Relaxed point defects in SrBi4Te7 (P-3m1)

Each is one defect in a periodic cell, named by the atoms that it adds and removes. Nearby atoms may have rearranged, and its site needn't be the most stable one. Unless it was free, the lattice is the bulk crystal's, which may come from another functional.

Te in place of one Sr atom (Bi28Sr6Te50, charge -2), relaxed in r2SCAN+rVV10:
84
Lattice="8.889 7.6981 0 11.1112 -3.849 0 -4.4445 0 -24.8262" pbc="T T T"
Sr 4.504 -0.118 -24.812
Sr 8.853 -0.065 -24.813
Sr -0.036 0.03 -24.822
Sr 11.23 3.848 -24.802
Sr 6.657 3.938 -24.787
Sr 2.318 4.042 -24.804
Te 2.252 1.319 -22.809
Te 6.667 1.294 -22.781
Te 11.087 1.273 -22.768
Te 8.932 5.166 -22.77
Te -2.28 1.247 -22.717
Te 4.365 -2.448 -22.479
Te 4.501 5.016 -22.522
Bi -0.082 2.488 -20.809
Bi 13.334 2.521 -20.677
Bi 4.45 2.612 -20.694
Bi 8.897 2.565 -20.739
Bi 6.705 6.417 -20.687
Bi 6.637 -1.28 -20.649
Bi 2.282 -1.24 -20.614
Te 8.939 0.019 -19.046
Te -0.081 0.067 -18.964
Te 2.211 3.802 -19.023
Te 6.705 3.818 -19.01
Te 11.087 3.827 -19.023
Te 15.551 3.813 -19.018
Te 4.464 -0.068 -18.909
Te 8.889 -2.522 -16.13
Te 2.237 1.31 -16.135
Te 6.685 1.308 -16.128
Te 11.128 1.312 -16.131
Te 13.343 5.144 -16.124
Te 4.457 5.16 -16.138
Te 8.901 5.173 -16.131
Bi 2.229 -1.27 -14.441
Bi 6.671 -1.273 -14.438
Bi 11.117 -1.273 -14.448
Bi 4.449 2.58 -14.446
Bi 8.895 2.582 -14.445
Bi 13.334 2.574 -14.436
Bi 6.663 6.429 -14.444
Te 0.008 0.013 -12.422
Te 4.454 0.012 -12.409
Te 8.899 0.007 -12.419
Te 2.234 3.85 -12.416
Te 6.684 3.862 -12.425
Te 11.126 3.852 -12.414
Te 15.563 3.85 -12.415
Bi 8.894 -2.573 -10.41
Bi 2.233 1.277 -10.408
Bi 6.684 1.283 -10.397
Bi 11.12 1.291 -10.402
Bi 4.454 5.128 -10.408
Bi 8.901 5.141 -10.4
Bi 13.344 5.135 -10.401
Te 2.24 -1.294 -8.705
Te 6.678 -1.297 -8.706
Te 11.1 -1.301 -8.721
Te 4.45 2.544 -8.712
Te 13.349 2.545 -8.719
Te 8.902 2.569 -8.708
Te 6.676 6.396 -8.709
Te 13.231 -0.034 -5.878
Te 11.241 3.845 -5.863
Te 15.559 3.858 -5.85
Te 0.076 0.035 -5.828
Te 4.494 0.027 -5.763
Te 8.893 0.127 -5.808
Te 6.646 3.848 -5.812
Bi 15.38 1.25 -4.283
Bi 8.901 -2.545 -4.207
Bi 9.005 5.102 -4.228
Bi 2.249 1.275 -4.062
Bi 6.681 1.314 -4.077
Bi 13.287 5.161 -4.055
Bi 11.115 1.237 -4.019
Te 17.735 2.471 -2.538
Te 11.128 -1.268 -2.189
Te 11.122 6.411 -2.166
Te 6.693 -1.292 -2.057
Te 4.479 2.618 -2.034
Te 8.922 2.574 -2.026
Te 13.363 2.567 -2.022
Te 18.839 3.393 -0.177

Sr in place of one Te atom (Bi28Sr8Te48, charge +2), relaxed in r2SCAN+rVV10:
84
Lattice="8.889 7.6981 0 11.1112 -3.849 0 -4.4445 0 -24.8262" pbc="T T T"
Sr 15.551 3.848 -24.757
Sr 2.228 3.857 -24.759
Sr 6.661 3.859 -24.756
Sr -0.007 0 -24.75
Sr 4.438 0.016 -24.745
Sr 8.89 0.011 -24.74
Sr 11.124 3.86 -24.745
Te 4.45 -2.551 -22.734
Te -2.23 1.29 -22.735
Te 2.211 1.295 -22.74
Te 6.662 1.292 -22.73
Te 11.112 1.293 -22.736
Te 4.442 5.141 -22.73
Te 8.887 5.135 -22.738
Bi 2.222 -1.281 -20.696
Bi 6.669 -1.284 -20.687
Bi -0.006 2.564 -20.695
Bi 4.436 2.565 -20.696
Bi 8.891 2.563 -20.695
Bi 13.336 2.568 -20.691
Bi 6.667 6.408 -20.696
Te -0.001 -0.014 -19.025
Te 4.436 -0.008 -19.021
Te 8.883 -0.012 -19.024
Te 2.209 3.837 -19.027
Te 6.655 3.829 -19.033
Te 11.109 3.844 -19.027
Te 15.558 3.832 -19.021
Te 8.911 -2.547 -16.192
Te 2.235 1.321 -16.216
Te 6.679 1.299 -16.184
Te 11.1 1.301 -16.197
Te 4.431 5.149 -16.196
Te 8.867 5.126 -16.204
Te 13.352 5.144 -16.191
Bi 2.206 -1.283 -14.584
Bi 6.685 -1.305 -14.513
Bi 11.132 -1.276 -14.521
Bi 8.887 2.549 -14.503
Bi 13.321 2.545 -14.524
Bi 4.436 2.584 -14.501
Bi 6.657 6.393 -14.519
Te -0.02 -0.005 -12.455
Te 4.4 0 -12.507
Te 8.921 0.009 -12.514
Te 2.228 3.838 -12.47
Te 6.685 3.827 -12.468
Te 15.557 3.815 -12.52
Te 11.107 3.897 -12.445
Bi 8.871 -2.58 -10.586
Bi 6.653 1.159 -10.61
Bi 13.345 5.093 -10.604
Bi 2.241 1.251 -10.451
Bi 11.105 1.251 -10.424
Bi 4.448 5.108 -10.447
Bi 8.87 5.107 -10.427
Te 11.045 -1.33 -8.789
Te 4.497 2.474 -8.798
Te 8.831 2.475 -8.793
Te 13.353 2.581 -8.787
Te 11.165 6.363 -8.787
Te 6.639 6.472 -8.783
Sr 6.683 -1.203 -7.702
Te -0.027 0.026 -5.738
Te 8.922 0.031 -5.673
Te 13.344 0.022 -5.739
Te 4.439 0.052 -5.679
Te 6.685 3.844 -5.742
Te 11.14 3.901 -5.739
Te 15.549 3.872 -5.696
Bi 8.89 5.141 -4.05
Bi 8.875 -2.585 -4.001
Bi 15.594 1.145 -4.003
Bi 2.064 1.345 -3.993
Bi 6.707 1.301 -3.995
Bi 11.247 1.406 -3.999
Bi 13.314 5.185 -4.006
Te 6.669 -1.275 -1.991
Te 11.125 -1.271 -2.02
Te 4.434 2.578 -2.024
Te 8.907 2.569 -2.01
Te 13.341 2.567 -2.026
Te 17.773 2.558 -2.015
Te 11.104 6.43 -2.012

Sr in place of one Te atom (Bi28Sr8Te48, charge +4), relaxed in r2SCAN+rVV10:
84
Lattice="8.889 7.6981 0 11.1112 -3.849 0 -4.4445 0 -24.8262" pbc="T T T"
Te 4.446 -2.566 -22.753
Te -2.228 1.274 -22.754
Te 2.216 1.276 -22.76
Te 6.66 1.284 -22.755
Te 11.104 1.289 -22.755
Te 4.434 5.134 -22.742
Te 8.882 5.126 -22.749
Bi 0.018 2.573 -20.752
Bi 2.212 -1.283 -20.745
Bi 6.637 -1.318 -20.746
Bi 13.35 2.535 -20.743
Bi 4.443 2.556 -20.744
Bi 8.862 2.564 -20.741
Bi 6.671 6.419 -20.734
Te 0.001 -0.003 -19.059
Te 4.431 -0.019 -19.055
Te 8.886 -0.021 -19.057
Te 11.091 3.835 -19.055
Te 2.226 3.83 -19.046
Te 6.643 3.826 -19.036
Te 15.547 3.82 -19.047
Te 8.975 -2.457 -16.278
Te 4.412 -2.431 -16.289
Te 10.901 1.26 -16.339
Te 9.089 5.106 -16.335
Te 6.659 1.338 -16.2
Te 2.218 1.363 -16.157
Te 4.443 5.222 -16.056
Bi 12.933 2.674 -14.806
Bi 7.078 6.517 -14.781
Bi 6.687 -1.176 -14.593
Bi 2.295 -1.179 -14.447
Bi 11.12 -1.241 -14.446
Bi 4.4 2.577 -14.444
Bi 8.833 2.617 -14.413
Sr 15.557 2.37 -12.805
Te -0.013 0.047 -12.447
Te 4.464 -0.029 -12.418
Te 8.853 0.025 -12.39
Te 13.326 0.038 -12.38
Te 6.687 3.894 -12.375
Te 11.139 3.868 -12.427
Bi 2.261 1.301 -10.41
Bi 11.092 1.343 -10.395
Bi 8.86 5.14 -10.361
Bi 6.705 1.302 -10.334
Bi 8.9 -2.481 -10.241
Bi 13.321 5.205 -10.222
Bi 4.436 5.033 -9.736
Te 11.097 -1.293 -8.673
Te 8.884 2.574 -8.67
Te 2.236 -1.288 -8.642
Te 6.68 -1.241 -8.58
Te 13.231 2.567 -8.494
Te 6.756 6.426 -8.488
Te 4.416 2.392 -8.439
Te 0.042 0.007 -5.785
Te 4.46 0.009 -5.776
Te 8.899 0.018 -5.784
Te 13.317 0.008 -5.779
Te 6.674 3.858 -5.774
Te 11.103 3.859 -5.77
Te 15.565 3.854 -5.778
Bi 8.893 -2.556 -4.108
Bi 2.24 1.294 -4.086
Bi 6.679 1.282 -4.088
Bi 11.102 1.285 -4.086
Bi 15.569 1.284 -4.093
Bi 8.892 5.137 -4.087
Bi 13.328 5.1 -4.08
Te 6.678 -1.299 -2.094
Te 11.116 -1.295 -2.09
Te 4.446 2.55 -2.081
Te 8.894 2.563 -2.081
Te 13.336 2.558 -2.082
Te 17.775 2.556 -2.089
Te 11.116 6.403 -2.088
Sr 4.442 -0.013 -0.006
Sr 8.892 -0.004 -0.01
Sr 13.331 -0.01 -0.001
Sr 6.66 3.844 -0.003
Sr 11.11 3.846 -0.003
Sr 15.556 3.845 -0.003
Sr 8.889 7.691 -0.009

Sr in place of one Te atom (Bi28Sr8Te48, charge -2), relaxed in r2SCAN+rVV10:
84
Lattice="8.889 7.6981 0 11.1112 -3.849 0 -4.4445 0 -24.8262" pbc="T T T"
Te 2.244 1.25 -22.853
Te -2.204 1.299 -22.863
Te 11.14 1.26 -22.856
Te 4.453 5.118 -22.866
Te 8.902 5.117 -22.879
Te 4.456 -2.597 -22.842
Te 6.682 1.261 -22.847
Bi 2.22 -1.313 -20.784
Bi 6.675 -1.312 -20.797
Bi 0.038 2.543 -20.784
Bi 13.353 2.538 -20.773
Bi 4.457 2.556 -20.81
Bi 8.939 2.555 -20.815
Bi 6.69 6.407 -20.841
Te 6.695 3.875 -19.184
Te 0.014 -0.048 -19.107
Te 4.448 -0.027 -19.119
Te 8.903 -0.04 -19.123
Te 2.251 3.802 -19.088
Te 11.12 3.793 -19.096
Te 15.582 3.804 -19.109
Bi 6.769 -1.004 -16.297
Te 6.657 2.006 -16.184
Te 11.012 1.104 -16.068
Te 13.157 4.944 -16.009
Te 9.099 -2.93 -15.905
Te 2.254 1.246 -15.946
Te 4.414 5.103 -15.857
Te 8.999 5.09 -15.95
Bi 13.136 2.307 -14.407
Bi 2.182 -1.33 -14.296
Bi 11.069 -1.347 -14.206
Bi 4.41 2.5 -14.194
Bi 8.853 2.651 -14.242
Bi 6.401 6.304 -13.831
Sr 6.629 -2.27 -13.319
Te 8.861 -0.052 -12.304
Te 13.327 0.012 -12.259
Te -0.023 -0.056 -12.234
Te 4.485 -0.054 -12.194
Te 6.721 3.695 -12.231
Te 11.172 3.831 -12.183
Bi 15.476 2.321 -10.991
Bi 8.917 5.104 -10.272
Bi 11.089 1.282 -10.246
Bi 9.011 -2.527 -10.137
Bi 2.345 1.212 -10.148
Bi 6.566 1.241 -10.143
Bi 13.517 4.885 -10.145
Te 6.462 6.349 -8.813
Te 8.87 2.547 -8.556
Te 4.454 2.567 -8.58
Te 6.72 -1.365 -8.487
Te 11.195 -1.284 -8.524
Te 13.304 2.399 -8.527
Te 11.048 6.381 -8.537
Te -0.036 -0.034 -5.802
Te 4.447 -0.025 -5.812
Te 8.906 -0.006 -5.774
Te 13.354 -0.018 -5.772
Te 11.127 3.833 -5.799
Te 15.573 3.822 -5.771
Te 6.673 3.851 -5.792
Bi 8.901 -2.597 -4.106
Bi 2.225 1.231 -4.142
Bi 6.666 1.254 -4.136
Bi 11.127 1.27 -4.118
Bi 15.573 1.262 -4.105
Bi 8.906 5.097 -4.129
Bi 13.341 5.119 -4.131
Te 6.667 -1.308 -2.072
Te 11.127 -1.318 -2.081
Te 4.436 2.524 -2.095
Te 8.887 2.521 -2.083
Te 13.341 2.534 -2.076
Te 17.786 2.531 -2.065
Te 11.116 6.374 -2.074
Sr 4.451 -0.019 -0.064
Sr 8.907 -0.038 -0.054
Sr 13.346 -0.013 -0.062
Sr 6.674 3.809 -0.062
Sr 11.114 3.815 -0.061
Sr 15.566 3.823 -0.06
Sr 8.903 7.679 -0.054

Sr in place of one Te atom (Bi28Sr8Te48, charge -4), relaxed in r2SCAN+rVV10:
84
Lattice="8.889 7.6981 0 11.1112 -3.849 0 -4.4445 0 -24.8262" pbc="T T T"
Te 4.446 -2.556 -22.862
Te 2.2 1.285 -22.875
Te 6.657 1.285 -22.868
Te 11.101 1.279 -22.897
Te 4.45 5.096 -22.885
Te 8.862 5.125 -22.855
Te -2.252 1.295 -22.844
Bi 13.332 2.537 -20.85
Bi 2.237 -1.294 -20.809
Bi 6.668 -1.281 -20.765
Bi 4.442 2.527 -20.779
Bi 8.888 2.517 -20.789
Bi 0.017 2.566 -20.789
Bi 6.65 6.399 -20.805
Te 11.163 3.786 -19.161
Te -0.017 -0.031 -19.119
Te 4.413 -0.033 -19.077
Te 8.891 -0.016 -19.072
Te 2.214 3.824 -19.11
Te 6.656 3.835 -19.095
Te 15.518 3.832 -19.126
Bi 6.877 6.27 -16.441
Te 9.486 4.792 -16.213
Te 6.515 1.389 -15.967
Te 8.713 -2.252 -15.938
Te 2.118 1.294 -15.944
Te 11.053 1.263 -15.923
Te 4.056 5.186 -15.932
Te 4.443 -2.49 -15.819
Bi 11.072 -1.209 -14.261
Bi 2.168 -1.258 -14.181
Bi 8.857 2.549 -14.25
Bi 4.415 2.572 -14.202
Bi 6.498 -1.248 -13.976
Bi 13.305 2.743 -13.912
Sr 5.966 6.866 -13.437
Te 6.576 3.882 -12.261
Te -0.051 0.029 -12.186
Te 8.855 0.049 -12.179
Te 4.338 0.11 -12.224
Te 13.245 0.052 -12.18
Te 10.906 3.874 -12.232
Bi 14.637 4.396 -11.475
Bi 8.649 -2.516 -10.213
Bi 6.591 1.268 -10.156
Bi 15.423 1.476 -10.239
Bi 8.88 5.236 -10.162
Bi 11.149 1.34 -10.117
Bi 2.136 1.232 -10.045
Te 11.089 6.359 -8.562
Te 11.077 -1.259 -8.486
Te 6.557 -1.247 -8.536
Te 4.395 2.527 -8.506
Te 8.834 2.609 -8.526
Te 13.266 2.629 -8.495
Te 6.567 6.465 -8.531
Te 13.307 0.046 -5.858
Te -0.029 0.024 -5.826
Te 4.412 0.015 -5.822
Te 8.854 0.018 -5.83
Te 6.632 3.879 -5.795
Te 11.092 3.874 -5.797
Te 15.517 3.883 -5.797
Bi 8.88 -2.562 -4.157
Bi 2.194 1.317 -4.181
Bi 6.635 1.28 -4.16
Bi 11.078 1.276 -4.175
Bi 15.499 1.295 -4.155
Bi 8.861 5.151 -4.147
Bi 13.303 5.153 -4.13
Te 6.637 -1.271 -2.06
Te 11.086 -1.298 -2.069
Te 4.412 2.545 -2.079
Te 8.866 2.554 -2.092
Te 13.323 2.564 -2.074
Te 17.758 2.57 -2.076
Te 11.083 6.408 -2.072
Sr 4.409 -0.008 -0.061
Sr 8.873 0.003 -0.078
Sr 13.313 -0.005 -0.085
Sr 6.649 3.84 -0.1
Sr 11.099 3.836 -0.093
Sr 15.539 3.859 -0.075
Sr 8.876 7.684 -0.069

Sr in place of one Te atom (Bi28Sr8Te48, charge +1, atomic moments summing to 0.7 μB), loosely relaxed in r2SCAN+rVV10:
84
Lattice="8.889 7.6981 0 11.1112 -3.849 0 -4.4445 0 -24.8262" pbc="T T T"
Sr 2.223 3.862 -24.76
Sr 6.651 3.864 -24.756
Sr 11.109 3.862 -24.752
Sr 15.545 3.852 -24.754
Sr -0.011 0.006 -24.749
Sr 4.431 0.019 -24.745
Sr 8.884 0.014 -24.741
Te 4.437 -2.551 -22.744
Te -2.233 1.295 -22.741
Te 2.206 1.301 -22.744
Te 6.654 1.297 -22.742
Te 11.106 1.3 -22.746
Te 4.433 5.142 -22.733
Te 8.876 5.138 -22.748
Bi 2.217 -1.276 -20.696
Bi 6.663 -1.28 -20.685
Bi -0.011 2.572 -20.688
Bi 4.438 2.567 -20.687
Bi 8.882 2.569 -20.695
Bi 13.329 2.571 -20.685
Bi 6.665 6.412 -20.692
Te -0.009 -0.006 -19.028
Te 4.426 -0.016 -19.021
Te 8.875 -0.004 -19.021
Te 2.209 3.839 -19.022
Te 6.654 3.834 -19.022
Te 11.095 3.846 -19.031
Te 15.553 3.838 -19.023
Te 8.895 -2.543 -16.187
Te 2.231 1.296 -16.202
Te 6.652 1.282 -16.178
Te 11.109 1.319 -16.191
Te 4.432 5.143 -16.178
Te 13.339 5.11 -16.19
Te 8.875 5.167 -16.19
Bi 2.24 -1.298 -14.546
Bi 6.678 -1.288 -14.518
Bi 11.121 -1.283 -14.541
Bi 4.466 2.531 -14.481
Bi 13.335 2.54 -14.502
Bi 8.93 2.613 -14.479
Bi 6.637 6.371 -14.468
Te 0.003 0.013 -12.464
Te 4.427 -0.02 -12.49
Te 8.914 0.004 -12.548
Te 2.223 3.821 -12.457
Te 6.664 3.85 -12.499
Te 15.553 3.828 -12.494
Te 11.055 3.852 -12.49
Bi 8.933 -2.556 -10.62
Bi 6.742 1.099 -10.506
Bi 2.297 1.239 -10.458
Bi 11.126 1.257 -10.474
Bi 4.475 5.109 -10.478
Bi 8.887 5.091 -10.478
Bi 13.438 5.107 -10.394
Te 11.078 -1.325 -8.81
Te 4.536 2.462 -8.798
Te 8.86 2.497 -8.796
Te 13.343 2.527 -8.776
Te 11.149 6.348 -8.773
Te 6.654 6.48 -8.811
Sr 6.613 -1.222 -7.791
Te -0.029 0.032 -5.745
Te 8.896 0.026 -5.707
Te 13.339 0.021 -5.749
Te 4.427 0.055 -5.678
Te 6.681 3.855 -5.749
Te 11.126 3.904 -5.746
Te 15.541 3.877 -5.7
Bi 8.882 5.15 -4.054
Bi 8.872 -2.571 -4.013
Bi 15.583 1.161 -4.013
Bi 2.067 1.348 -3.998
Bi 6.698 1.308 -4.007
Bi 11.219 1.396 -4.025
Bi 13.306 5.18 -4.004
Te 6.662 -1.27 -1.992
Te 11.113 -1.268 -2.016
Te 4.431 2.581 -2.022
Te 8.9 2.569 -2.012
Te 13.321 2.563 -2.031
Te 17.764 2.566 -2.015
Te 11.098 6.434 -2.006

Sr in place of one Te atom (Bi28Sr8Te48, charge +3, atomic moments summing to 0.5 μB), relaxed in r2SCAN+rVV10:
84
Lattice="8.889 7.6981 0 11.1112 -3.849 0 -4.4445 0 -24.8262" pbc="T T T"
Te 4.446 -2.567 -22.76
Te -2.228 1.277 -22.757
Te 2.216 1.28 -22.763
Te 6.66 1.281 -22.761
Te 11.107 1.288 -22.759
Te 4.441 5.135 -22.753
Te 8.881 5.13 -22.755
Bi 6.64 -1.315 -20.752
Bi 0.015 2.57 -20.752
Bi 2.217 -1.282 -20.749
Bi 13.35 2.537 -20.749
Bi 4.443 2.561 -20.749
Bi 8.863 2.568 -20.748
Bi 6.67 6.414 -20.734
Te 0.003 -0.006 -19.064
Te 4.433 -0.012 -19.065
Te 8.875 -0.021 -19.078
Te 2.224 3.831 -19.052
Te 11.103 3.828 -19.075
Te 15.548 3.822 -19.055
Te 6.644 3.823 -19.039
Te 8.97 -2.452 -16.263
Te 4.409 -2.439 -16.267
Te 10.904 1.273 -16.306
Te 9.072 5.109 -16.296
Te 6.654 1.304 -16.148
Te 2.222 1.359 -16.144
Te 4.441 5.232 -16.054
Bi 12.95 2.67 -14.79
Bi 7.049 6.524 -14.779
Bi 6.681 -1.231 -14.536
Bi 2.287 -1.183 -14.421
Bi 11.137 -1.23 -14.428
Bi 4.406 2.582 -14.423
Bi 8.817 2.614 -14.379
Sr 15.554 2.471 -12.748
Te -0.016 0.051 -12.455
Te 4.47 -0.026 -12.427
Te 8.864 0.025 -12.39
Te 13.331 0.066 -12.393
Te 6.66 3.905 -12.379
Te 11.132 3.873 -12.432
Bi 2.244 1.292 -10.427
Bi 11.09 1.309 -10.395
Bi 8.893 5.143 -10.387
Bi 8.766 -2.556 -10.326
Bi 6.694 1.315 -10.347
Bi 13.457 5.124 -10.302
Bi 4.447 5.076 -9.707
Te 11.067 -1.323 -8.754
Te 2.269 -1.31 -8.736
Te 8.885 2.577 -8.681
Te 6.675 -1.254 -8.593
Te 4.422 2.39 -8.486
Te 13.232 2.586 -8.492
Te 6.781 6.452 -8.501
Te 0.04 0.021 -5.768
Te 4.453 0 -5.766
Te 8.902 0.016 -5.782
Te 13.32 0.006 -5.78
Te 6.674 3.86 -5.767
Te 11.098 3.872 -5.762
Te 15.57 3.855 -5.769
Bi 8.9 -2.557 -4.092
Bi 2.236 1.291 -4.077
Bi 6.679 1.277 -4.085
Bi 11.105 1.29 -4.087
Bi 15.557 1.276 -4.09
Bi 8.883 5.145 -4.078
Bi 13.334 5.109 -4.079
Te 6.674 -1.294 -2.074
Te 11.116 -1.291 -2.074
Te 4.452 2.557 -2.067
Te 8.893 2.562 -2.07
Te 13.337 2.556 -2.065
Te 17.772 2.559 -2.072
Te 11.116 6.403 -2.071
Sr 4.442 -0.007 -0.004
Sr 8.89 -0.004 -0.005
Sr 13.334 -0.009 0.001
Sr 6.663 3.846 -0.001
Sr 11.111 3.843 -0.001
Sr 15.555 3.847 0.001
Sr 8.889 7.693 -0.007

Sr in place of one Te atom (Bi28Sr8Te48, charge -1, atomic moments summing to 0.6 μB), relaxed in r2SCAN+rVV10:
84
Lattice="8.889 7.6981 0 11.1112 -3.849 0 -4.4445 0 -24.8262" pbc="T T T"
Te 4.446 -2.609 -22.835
Te 2.249 1.241 -22.818
Te -2.182 1.253 -22.836
Te 6.68 1.272 -22.837
Te 11.126 1.254 -22.815
Te 4.457 5.113 -22.819
Te 8.902 5.096 -22.827
Bi 6.681 -1.319 -20.949
Bi 2.206 -1.355 -20.777
Bi 0.095 2.475 -20.796
Bi 13.272 2.499 -20.783
Bi 4.471 2.613 -20.801
Bi 8.904 2.579 -20.793
Bi 6.727 6.364 -20.785
Te 8.944 -0.05 -19.203
Te 4.435 -0.027 -19.198
Te 15.563 3.778 -19.188
Te 0.026 -0.065 -19.069
Te 2.247 3.793 -19.074
Te 6.694 3.83 -19.088
Te 11.104 3.789 -19.062
Bi 6.733 -1.321 -17.065
Te 2.209 1.239 -15.954
Te 11.216 1.231 -15.96
Te 6.694 1.397 -15.925
Te 4.485 5.014 -15.905
Te 8.929 5.092 -15.944
Te 8.941 -2.734 -15.772
Te 13.292 5.041 -15.834
Bi 2.046 -1.27 -14.206
Bi 4.351 2.419 -14.171
Bi 13.475 2.391 -14.153
Bi 8.99 2.571 -14.185
Bi 11.179 -1.169 -14.129
Bi 6.484 6.224 -13.92
Sr 6.669 -1.911 -13.428
Te -0.033 -0.049 -12.251
Te 6.747 3.652 -12.298
Te 2.23 3.772 -12.261
Te 4.376 -0.024 -12.161
Te 8.958 0.02 -12.23
Te 11.161 3.802 -12.242
Bi 15.587 2.858 -11.447
Bi 8.828 5.099 -10.283
Bi 8.804 -2.64 -10.207
Bi 2.251 1.268 -10.052
Bi 6.528 1.251 -10.125
Bi 11.138 1.297 -10.096
Bi 13.347 4.964 -10.065
Te 6.384 6.236 -8.871
Te 4.434 2.601 -8.578
Te 6.66 -1.369 -8.485
Te 11.147 -1.263 -8.47
Te 8.834 2.549 -8.544
Te 13.337 2.473 -8.485
Te 11.018 6.353 -8.514
Te -0.03 -0.03 -5.828
Te 4.442 -0.022 -5.816
Te 8.9 -0.009 -5.785
Te 13.361 -0.005 -5.798
Te 11.121 3.83 -5.81
Te 15.581 3.822 -5.788
Te 6.673 3.857 -5.804
Bi 2.215 1.249 -4.157
Bi 8.897 -2.606 -4.115
Bi 6.663 1.262 -4.142
Bi 11.128 1.263 -4.129
Bi 15.565 1.257 -4.112
Bi 8.909 5.098 -4.139
Bi 13.337 5.113 -4.14
Te 6.67 -1.316 -2.066
Te 11.133 -1.321 -2.058
Te 4.443 2.527 -2.071
Te 8.883 2.523 -2.068
Te 13.339 2.53 -2.056
Te 11.128 6.378 -2.064
Te 17.796 2.533 -2.047
Sr 4.464 -0.031 -0.071
Sr 8.902 -0.04 -0.068
Sr 13.35 -0.028 -0.058
Sr 6.674 3.813 -0.051
Sr 11.106 3.82 -0.072
Sr 15.567 3.809 -0.071
Sr 8.912 7.664 -0.06

Sr in place of one Te atom (Bi28Sr8Te48, charge -3, atomic moments summing to 0.6 μB), relaxed in r2SCAN+rVV10:
84
Lattice="8.889 7.6981 0 11.1112 -3.849 0 -4.4445 0 -24.8262" pbc="T T T"
Te 11.092 1.271 -22.859
Te 4.437 5.101 -22.856
Te 4.437 -2.567 -22.838
Te -2.257 1.292 -22.826
Te 2.197 1.279 -22.841
Te 6.652 1.285 -22.833
Te 8.87 5.12 -22.835
Bi 6.652 6.391 -20.855
Bi 2.265 -1.329 -20.799
Bi 6.664 -1.259 -20.762
Bi 4.395 2.514 -20.779
Bi 8.906 2.515 -20.777
Bi 13.318 2.527 -20.816
Bi -0.008 2.58 -20.783
Te 0.007 -0.024 -19.168
Te 4.412 -0.034 -19.068
Te 8.88 -0.018 -19.061
Te 2.195 3.819 -19.091
Te 6.644 3.801 -19.144
Te 11.147 3.785 -19.118
Te 15.516 3.833 -19.149
Bi 6.765 6.339 -16.748
Te 9.308 4.904 -16.116
Te 2.141 1.321 -15.95
Te 11.024 1.294 -15.951
Te 6.531 1.365 -15.981
Te 8.763 -2.304 -15.907
Te 4.122 5.182 -15.89
Te 4.404 -2.484 -15.849
Bi 11.132 -1.162 -14.255
Bi 2.171 -1.203 -14.165
Bi 4.454 2.535 -14.185
Bi 8.825 2.523 -14.232
Bi 6.485 -1.278 -13.987
Bi 13.285 2.782 -13.927
Sr 6.033 6.807 -13.508
Te 6.584 3.862 -12.256
Te 10.904 3.881 -12.27
Te 8.847 0.034 -12.212
Te -0.034 0.051 -12.205
Te 4.353 0.096 -12.24
Te 13.258 0.065 -12.212
Bi 14.666 4.375 -11.53
Bi 8.661 -2.513 -10.214
Bi 4.329 5.317 -10.228
Bi 8.891 5.253 -10.166
Bi 6.62 1.266 -10.138
Bi 11.163 1.351 -10.136
Bi 2.142 1.248 -10.044
Te 6.559 -1.266 -8.552
Te 11.108 6.363 -8.587
Te 11.074 -1.251 -8.496
Te 4.408 2.531 -8.501
Te 8.85 2.617 -8.527
Te 13.273 2.643 -8.522
Te 6.573 6.471 -8.527
Te -0.025 0.023 -5.828
Te 4.414 0.012 -5.817
Te 8.859 0.018 -5.833
Te 13.311 0.038 -5.849
Te 6.634 3.876 -5.8
Te 11.089 3.873 -5.806
Te 15.517 3.874 -5.803
Bi 2.193 1.312 -4.161
Bi 11.077 1.276 -4.16
Bi 8.876 -2.565 -4.147
Bi 6.639 1.279 -4.147
Bi 15.503 1.289 -4.139
Bi 8.859 5.147 -4.137
Bi 13.303 5.144 -4.121
Te 11.083 -1.299 -2.055
Te 4.415 2.546 -2.06
Te 8.867 2.553 -2.072
Te 13.323 2.556 -2.053
Te 17.755 2.563 -2.057
Te 11.083 6.407 -2.055
Te 6.639 -1.274 -2.045
Sr 8.873 0 -0.055
Sr 13.303 -0.01 -0.066
Sr 6.648 3.835 -0.078
Sr 11.098 3.834 -0.069
Sr 15.538 3.854 -0.061
Sr 8.869 7.683 -0.056
Sr 4.409 -0.008 -0.046
